Relaxed structures: Fm-3m LiCl(100) on P63mc ZnO(10-10)

4 cells of LiCl(100) on 3 of ZnO(10-10), with [001] along [0001]; the film is strained by +2.4% and −4.6% in the plane and +1.2% along its normal. The learned potential PET-MAD placed the film on the substrate, for up to three pairs of terminations. DFT then relaxed up to 6 Å on each side of the interface, with the rest of the substrate held and the rest of the film rigid, and the same atoms of each slab alone.

The interface (32 Cl, 32 Li, 48 O and 48 Zn atoms), relaxed in r2SCAN+rVV10:
160
Lattice="0 5.2019 0 -9.6961 0 0 0 0 56" pbc="T T F"
O -8.083 3.217 7.293
O -4.851 3.217 7.293
O -1.619 3.217 7.293
Zn -8.087 5.027 7.617
Zn -4.855 5.027 7.617
Zn -1.623 5.027 7.617
Zn -6.467 2.608 8.095
Zn -3.235 2.608 8.095
Zn -0.003 2.608 8.095
O -6.471 0.644 8.222
O -3.239 0.644 8.222
O -0.007 0.644 8.222
O -6.465 3.235 10.052
O -3.233 3.235 10.052
O -0.001 3.235 10.052
Zn -6.465 5.194 10.124
Zn -3.233 5.194 10.124
Zn -0.001 5.194 10.124
O -8.081 0.644 11.001
O -4.849 0.644 11.001
O -1.617 0.644 11.001
Zn -8.081 2.624 10.969
Zn -4.849 2.624 10.969
Zn -1.617 2.624 10.969
Zn -8.08 0.002 12.855
Zn -4.848 0.002 12.855
Zn -1.616 0.002 12.855
O -8.08 3.228 12.855
O -4.848 3.228 12.855
O -1.616 3.228 12.855
O -6.464 0.627 13.788
O -3.232 0.627 13.788
O 0 0.627 13.788
Zn -6.464 2.603 13.788
Zn -3.232 2.603 13.788
Zn 0 2.603 13.788
Zn -6.464 0.002 15.654
Zn -3.232 0.002 15.654
Zn 0 0.002 15.654
O -6.464 3.228 15.654
O -3.232 3.228 15.654
O 0 3.228 15.654
O -8.08 0.627 16.587
O -4.848 0.627 16.587
O -1.616 0.627 16.587
Zn -8.08 2.603 16.587
Zn -4.848 2.603 16.587
Zn -1.616 2.603 16.587
Zn -8.08 0.002 18.453
Zn -4.848 0.002 18.453
Zn -1.616 0.002 18.453
O -8.08 3.228 18.453
O -4.848 3.228 18.453
O -1.616 3.228 18.453
O -6.464 0.627 19.386
O -3.232 0.627 19.386
O 0 0.627 19.386
Zn -6.464 2.603 19.386
Zn -3.232 2.603 19.386
Zn 0 2.603 19.386
Zn -6.464 0.002 21.252
Zn -3.232 0.002 21.252
Zn 0 0.002 21.252
O -6.464 3.228 21.252
O -3.232 3.228 21.252
O 0 3.228 21.252
O -8.08 0.627 22.185
O -4.848 0.627 22.185
O -1.616 0.627 22.185
Zn -8.08 2.603 22.185
Zn -4.848 2.603 22.185
Zn -1.616 2.603 22.185
O -8.025 3.238 24.048
O -4.902 3.238 24.047
O -1.613 3.237 24.041
Zn -8.028 0.013 24.06
Zn -4.9 0.013 24.06
Zn -1.613 0.013 24.053
O -9.669 0.634 24.921
O -3.257 0.635 24.915
Zn -9.659 2.594 24.88
Zn -3.266 2.594 24.875
O -6.464 0.624 25.088
Zn -6.463 2.598 25.054
Zn -9.673 0.012 26.816
Zn -3.252 0.011 26.808
O -9.659 3.245 26.759
O -3.264 3.245 26.752
Zn -6.463 0.024 27.034
O -6.461 3.225 26.967
Zn -1.615 2.469 27.305
O -1.617 0.641 27.566
Zn -8.12 2.524 27.702
Zn -4.801 2.524 27.697
O -8.134 0.612 27.834
O -4.789 0.613 27.828
Li -4.228 0.386 29.644
Li -8.678 0.388 29.656
Cl -8.777 3.089 29.981
Cl -4.108 3.088 29.971
Cl -1.584 0.459 30.625
Cl -6.445 0.477 30.69
Li -6.441 3.129 30.832
Li -1.59 3.147 30.755
Li -1.588 0.479 33.022
Li -6.438 0.477 33.137
Cl -1.59 3.067 33.147
Cl -6.437 3.07 33.202
Cl -8.862 0.464 33.312
Cl -4.013 0.466 33.308
Li -8.868 3.08 33.437
Li -4.007 3.053 33.437
Li -8.862 0.467 35.847
Cl -6.438 0.467 35.847
Li -4.013 0.467 35.847
Cl -1.589 0.467 35.847
Cl -8.862 3.068 35.847
Li -6.438 3.068 35.847
Cl -4.013 3.068 35.847
Li -1.589 3.068 35.847
Cl -8.862 0.467 38.419
Li -6.438 0.467 38.419
Cl -4.013 0.467 38.419
Li -1.589 0.467 38.419
Li -8.862 3.068 38.419
Cl -6.438 3.068 38.419
Li -4.013 3.068 38.419
Cl -1.589 3.068 38.419
Li -8.862 0.467 40.992
Cl -6.438 0.467 40.992
Li -4.013 0.467 40.992
Cl -1.589 0.467 40.992
Cl -8.862 3.068 40.992
Li -6.438 3.068 40.992
Cl -4.013 3.068 40.992
Li -1.589 3.068 40.992
Cl -8.862 0.467 43.565
Li -6.438 0.467 43.565
Cl -4.013 0.467 43.565
Li -1.589 0.467 43.565
Li -8.862 3.068 43.565
Cl -6.438 3.068 43.565
Li -4.013 3.068 43.565
Cl -1.589 3.068 43.565
Cl -6.437 0.464 46.108
Cl -1.589 0.464 46.108
Cl -8.861 3.065 46.108
Cl -4.013 3.065 46.108
Li -8.858 0.475 46.175
Li -4.01 0.475 46.175
Li -6.434 3.076 46.175
Li -1.586 3.076 46.175
Li -6.438 0.471 48.55
Li -1.59 0.471 48.55
Li -8.862 3.072 48.55
Li -4.014 3.072 48.55
Cl -8.861 0.465 48.737
Cl -4.013 0.465 48.737
Cl -6.437 3.066 48.737
Cl -1.589 3.066 48.737

The strained slab of Fm-3m LiCl(100) alone (32 Cl and 32 Li atoms), relaxed in r2SCAN+rVV10:
64
Lattice="0 5.2019 0 -9.6961 0 0 0 0 32" pbc="T T F"
Cl -6.437 0.463 6.965
Cl -1.587 0.463 6.968
Cl -8.86 3.069 6.967
Cl -4.011 3.062 6.971
Li -8.86 0.469 7.164
Li -4.013 0.463 7.168
Li -6.436 3.087 7.16
Li -1.588 3.091 7.163
Li -6.436 0.473 9.506
Li -1.588 0.474 9.51
Li -8.86 3.071 9.527
Li -4.013 3.066 9.528
Cl -8.859 0.464 9.599
Cl -4.013 0.467 9.599
Cl -6.436 3.066 9.596
Cl -1.587 3.066 9.598
Li -8.86 0.468 12.144
Cl -6.436 0.468 12.144
Li -4.012 0.468 12.144
Cl -1.588 0.468 12.144
Cl -8.86 3.068 12.144
Li -6.436 3.068 12.144
Cl -4.012 3.068 12.144
Li -1.588 3.068 12.144
Cl -8.86 0.468 14.717
Li -6.436 0.468 14.717
Cl -4.012 0.468 14.717
Li -1.588 0.468 14.717
Li -8.86 3.068 14.717
Cl -6.436 3.068 14.717
Li -4.012 3.068 14.717
Cl -1.588 3.068 14.717
Li -8.86 0.468 17.289
Cl -6.436 0.468 17.289
Li -4.012 0.468 17.289
Cl -1.588 0.468 17.289
Cl -8.86 3.068 17.289
Li -6.436 3.068 17.289
Cl -4.012 3.068 17.289
Li -1.588 3.068 17.289
Cl -8.86 0.468 19.862
Li -6.436 0.468 19.862
Cl -4.012 0.468 19.862
Li -1.588 0.468 19.862
Li -8.86 3.068 19.862
Cl -6.436 3.068 19.862
Li -4.012 3.068 19.862
Cl -1.588 3.068 19.862
Cl -6.436 0.465 22.406
Cl -1.588 0.465 22.406
Cl -8.86 3.066 22.406
Cl -4.012 3.066 22.406
Li -8.857 0.476 22.472
Li -4.008 0.476 22.472
Li -6.433 3.076 22.472
Li -1.585 3.076 22.472
Li -6.436 0.472 24.848
Li -1.588 0.472 24.848
Li -8.86 3.073 24.848
Li -4.012 3.073 24.848
Cl -8.86 0.465 25.035
Cl -4.012 0.465 25.035
Cl -6.436 3.066 25.035
Cl -1.588 3.066 25.035
